Relaxed structures from a DFT study of CH2CCH adsorbed on Ru(10-11)

They can include metastable forms and reference structures, such as a clean host or a free molecule. Learned potentials proposed many of the starting structures, and made any amorphous part.

A slab (C3H3Ru56), relaxed in rev-vdW-DF2 with the first 28 atoms held:
62
Lattice="9.7555 0 0 -4.8777 9.4871 0 0 0 22.5" pbc="T T F"
Ru 3.493 0 6
Ru 8.371 1.355 6
Ru 3.493 2.711 6
Ru -1.385 4.066 6
Ru 3.493 5.421 6
Ru -1.385 6.777 6
Ru 3.493 8.132 6
Ru 0.866 0 6.343
Ru 5.743 1.355 6.343
Ru 0.866 2.711 6.343
Ru 5.744 4.066 6.343
Ru 0.866 5.421 6.343
Ru 5.744 6.777 6.343
Ru 0.866 8.132 6.343
Ru 7.241 0 8.058
Ru 2.363 1.355 8.058
Ru 7.241 2.711 8.058
Ru 2.363 4.066 8.058
Ru -2.515 5.421 8.058
Ru 2.363 6.777 8.058
Ru -2.515 8.132 8.058
Ru 4.614 0 8.401
Ru -0.264 1.355 8.401
Ru 4.614 2.711 8.401
Ru -0.264 4.066 8.401
Ru 4.614 5.421 8.401
Ru -0.264 6.777 8.401
Ru 4.614 8.132 8.401
Ru 6.111 1.352 10.138
Ru 1.223 2.728 10.145
Ru 1.226 5.416 10.148
Ru 6.118 6.798 10.114
Ru 1.218 0.01 10.153
Ru 6.108 4.077 10.164
Ru 1.214 8.134 10.154
Ru 8.349 0.003 10.489
Ru 3.484 1.38 10.497
Ru 8.343 2.71 10.479
Ru 3.482 4.066 10.492
Ru -1.413 5.431 10.482
Ru 3.47 6.772 10.486
Ru -1.403 8.142 10.49
Ru 0.16 1.37 12.135
Ru 0.118 4.074 12.123
Ru 0.135 6.774 12.144
Ru 5.014 8.146 12.143
Ru 0.133 9.478 12.138
Ru 5.051 2.716 12.184
Ru 4.997 5.43 12.172
Ru 7.263 1.3 12.424
Ru -2.545 6.793 12.416
Ru 2.347 8.129 12.427
Ru -2.532 9.484 12.431
Ru 2.351 2.669 12.508
Ru 7.281 4.074 12.485
Ru 2.328 5.48 12.514
C 4.505 4.153 13.703
C 3.095 4.085 13.873
C 5.636 3.418 14.19
H 6.575 4.022 14.411
H 5.537 2.612 14.931
H 2.627 4.024 14.871

A slab (C3H3Ru56), relaxed in rev-vdW-DF2 with the first 28 atoms held:
62
Lattice="9.7555 0 0 -4.8777 9.4871 0 0 0 22.5" pbc="T T F"
Ru 3.493 0 6
Ru 8.371 1.355 6
Ru 3.493 2.711 6
Ru -1.385 4.066 6
Ru 3.493 5.421 6
Ru -1.385 6.777 6
Ru 3.493 8.132 6
Ru 0.866 0 6.343
Ru 5.743 1.355 6.343
Ru 0.866 2.711 6.343
Ru 5.744 4.066 6.343
Ru 0.866 5.421 6.343
Ru 5.744 6.777 6.343
Ru 0.866 8.132 6.343
Ru 7.241 0 8.058
Ru 2.363 1.355 8.058
Ru 7.241 2.711 8.058
Ru 2.363 4.066 8.058
Ru -2.515 5.421 8.058
Ru 2.363 6.777 8.058
Ru -2.515 8.132 8.058
Ru 4.614 0 8.401
Ru -0.264 1.355 8.401
Ru 4.614 2.711 8.401
Ru -0.264 4.066 8.401
Ru 4.614 5.421 8.401
Ru -0.264 6.777 8.401
Ru 4.614 8.132 8.401
Ru 6.122 1.349 10.113
Ru 1.226 2.728 10.149
Ru 1.224 5.416 10.148
Ru 6.108 6.793 10.141
Ru 1.216 0.011 10.155
Ru 6.105 4.066 10.163
Ru 1.215 8.136 10.15
Ru 3.472 1.37 10.484
Ru 8.343 2.711 10.485
Ru 3.481 4.075 10.491
Ru -1.412 5.431 10.481
Ru 3.483 6.763 10.498
Ru -1.408 8.137 10.489
Ru 3.478 9.486 10.489
Ru 5.014 0.003 12.139
Ru 0.141 1.367 12.145
Ru 0.116 4.069 12.124
Ru 0.156 6.772 12.134
Ru 5.01 8.154 12.141
Ru 4.997 2.715 12.174
Ru 5.051 5.429 12.184
Ru 2.348 0.013 12.429
Ru 7.212 1.354 12.415
Ru -2.497 6.845 12.426
Ru 2.343 8.146 12.423
Ru 2.331 2.667 12.515
Ru 7.279 4.066 12.48
Ru 2.352 5.482 12.508
C 4.501 3.989 13.706
C 3.089 4.063 13.873
C 5.624 4.735 14.196
H 6.569 4.146 14.418
H 2.622 4.138 14.87
H 5.513 5.541 14.933

A slab (C3H3Ru56), relaxed in rev-vdW-DF2 with the first 28 atoms held:
62
Lattice="9.7555 0 0 -4.8777 9.4871 0 0 0 22.5" pbc="T T F"
Ru 3.493 0 6
Ru 8.371 1.355 6
Ru 3.493 2.711 6
Ru -1.385 4.066 6
Ru 3.493 5.421 6
Ru -1.385 6.777 6
Ru 3.493 8.132 6
Ru 0.866 0 6.343
Ru 5.743 1.355 6.343
Ru 0.866 2.711 6.343
Ru 5.744 4.066 6.343
Ru 0.866 5.421 6.343
Ru 5.744 6.777 6.343
Ru 0.866 8.132 6.343
Ru 7.241 0 8.058
Ru 2.363 1.355 8.058
Ru 7.241 2.711 8.058
Ru 2.363 4.066 8.058
Ru -2.515 5.421 8.058
Ru 2.363 6.777 8.058
Ru -2.515 8.132 8.058
Ru 4.614 0 8.401
Ru -0.264 1.355 8.401
Ru 4.614 2.711 8.401
Ru -0.264 4.066 8.401
Ru 4.614 5.421 8.401
Ru -0.264 6.777 8.401
Ru 4.614 8.132 8.401
Ru 1.236 0.002 10.143
Ru 6.106 1.363 10.143
Ru 1.221 8.141 10.146
Ru 1.231 2.728 10.164
Ru 6.091 4.07 10.157
Ru 1.219 5.433 10.15
Ru 6.099 6.784 10.157
Ru 3.475 1.379 10.465
Ru -1.392 2.708 10.484
Ru 3.473 4.093 10.479
Ru -1.41 5.431 10.486
Ru 3.49 6.791 10.505
Ru -1.402 8.127 10.473
Ru 3.499 9.479 10.493
Ru 5.011 0.013 12.134
Ru 4.997 2.713 12.137
Ru 0.122 4.102 12.14
Ru 0.13 6.783 12.146
Ru 0.109 1.409 12.16
Ru 5.013 5.407 12.151
Ru 4.962 8.118 12.232
Ru 7.198 1.366 12.417
Ru 7.218 4.053 12.426
Ru 2.336 5.418 12.427
Ru -2.504 6.732 12.424
Ru 2.314 8.133 12.425
Ru 2.348 2.726 12.484
Ru -2.446 9.462 12.471
C 0.869 0.016 13.8
C 1.339 1.349 13.877
C 4.987 8.452 14.39
H 1.414 1.851 14.852
H 5.523 7.633 14.882
H 4.029 8.71 14.862

A slab (C3H3Ru56), relaxed in rev-vdW-DF2 with the first 28 atoms held:
62
Lattice="9.7555 0 0 -4.8777 9.4871 0 0 0 22.5" pbc="T T F"
Ru 3.493 0 6
Ru 8.371 1.355 6
Ru 3.493 2.711 6
Ru -1.385 4.066 6
Ru 3.493 5.421 6
Ru -1.385 6.777 6
Ru 3.493 8.132 6
Ru 0.866 0 6.343
Ru 5.743 1.355 6.343
Ru 0.866 2.711 6.343
Ru 5.744 4.066 6.343
Ru 0.866 5.421 6.343
Ru 5.744 6.777 6.343
Ru 0.866 8.132 6.343
Ru 7.241 0 8.058
Ru 2.363 1.355 8.058
Ru 7.241 2.711 8.058
Ru 2.363 4.066 8.058
Ru -2.515 5.421 8.058
Ru 2.363 6.777 8.058
Ru -2.515 8.132 8.058
Ru 4.614 0 8.401
Ru -0.264 1.355 8.401
Ru 4.614 2.711 8.401
Ru -0.264 4.066 8.401
Ru 4.614 5.421 8.401
Ru -0.264 6.777 8.401
Ru 4.614 8.132 8.401
Ru 1.228 0.011 10.133
Ru 1.204 5.44 10.098
Ru 1.204 8.126 10.112
Ru 6.092 1.354 10.155
Ru 1.218 2.727 10.151
Ru 6.108 4.071 10.15
Ru 6.107 6.783 10.164
Ru 3.469 1.364 10.48
Ru 8.347 2.711 10.484
Ru 3.478 4.088 10.502
Ru -1.406 5.421 10.475
Ru 3.48 6.778 10.509
Ru -1.412 8.137 10.482
Ru 3.477 9.469 10.499
Ru 0.127 1.377 12.144
Ru 5.013 2.695 12.133
Ru 0.157 4.084 12.14
Ru 0.162 6.775 12.134
Ru 0.133 9.486 12.145
Ru 5.043 5.398 12.208
Ru 5.011 8.123 12.223
Ru 2.333 0.015 12.415
Ru 7.217 1.369 12.424
Ru 2.335 2.702 12.422
Ru 7.271 4.036 12.433
Ru -2.461 6.791 12.436
Ru 2.35 5.416 12.526
Ru 2.343 8.191 12.508
C 3.825 6.065 13.831
C 3.766 7.492 13.833
C 4.79 5.207 14.425
H 4.524 4.181 14.685
H 3.87 8.054 14.777
H 5.586 5.652 15.036

A slab (C3H3Ru56), relaxed in rev-vdW-DF2 with the first 28 atoms held:
62
Lattice="9.7555 0 0 -4.8777 9.4871 0 0 0 22.5" pbc="T T F"
Ru 3.493 0 6
Ru 8.371 1.355 6
Ru 3.493 2.711 6
Ru -1.385 4.066 6
Ru 3.493 5.421 6
Ru -1.385 6.777 6
Ru 3.493 8.132 6
Ru 0.866 0 6.343
Ru 5.743 1.355 6.343
Ru 0.866 2.711 6.343
Ru 5.744 4.066 6.343
Ru 0.866 5.421 6.343
Ru 5.744 6.777 6.343
Ru 0.866 8.132 6.343
Ru 7.241 0 8.058
Ru 2.363 1.355 8.058
Ru 7.241 2.711 8.058
Ru 2.363 4.066 8.058
Ru -2.515 5.421 8.058
Ru 2.363 6.777 8.058
Ru -2.515 8.132 8.058
Ru 4.614 0 8.401
Ru -0.264 1.355 8.401
Ru 4.614 2.711 8.401
Ru -0.264 4.066 8.401
Ru 4.614 5.421 8.401
Ru -0.264 6.777 8.401
Ru 4.614 8.132 8.401
Ru 6.107 1.363 10.148
Ru 1.229 5.423 10.136
Ru 6.078 6.795 10.11
Ru -3.671 9.481 10.101
Ru 1.217 2.71 10.15
Ru 6.094 4.082 10.155
Ru 1.229 8.141 10.164
Ru 8.35 0.01 10.476
Ru 3.479 1.342 10.507
Ru 8.345 2.719 10.483
Ru 3.471 4.066 10.482
Ru -1.402 5.449 10.497
Ru 3.466 6.782 10.482
Ru -1.398 8.136 10.509
Ru 0.157 1.351 12.14
Ru 5.012 2.738 12.133
Ru 0.129 4.056 12.144
Ru 5.013 5.433 12.146
Ru 5.04 8.143 12.133
Ru 5.038 0.034 12.209
Ru 0.135 6.795 12.222
Ru 7.266 1.392 12.432
Ru 2.335 2.727 12.42
Ru 7.219 4.06 12.423
Ru 2.336 5.417 12.417
Ru 2.415 8.126 12.433
Ru 2.348 0.016 12.527
Ru -2.534 6.724 12.511
C -1.118 7.414 13.837
C -1.051 8.84 13.827
C 4.789 0.213 14.425
H 4.519 1.237 14.687
H -1.012 6.855 14.782
H 0.709 9.256 15.035
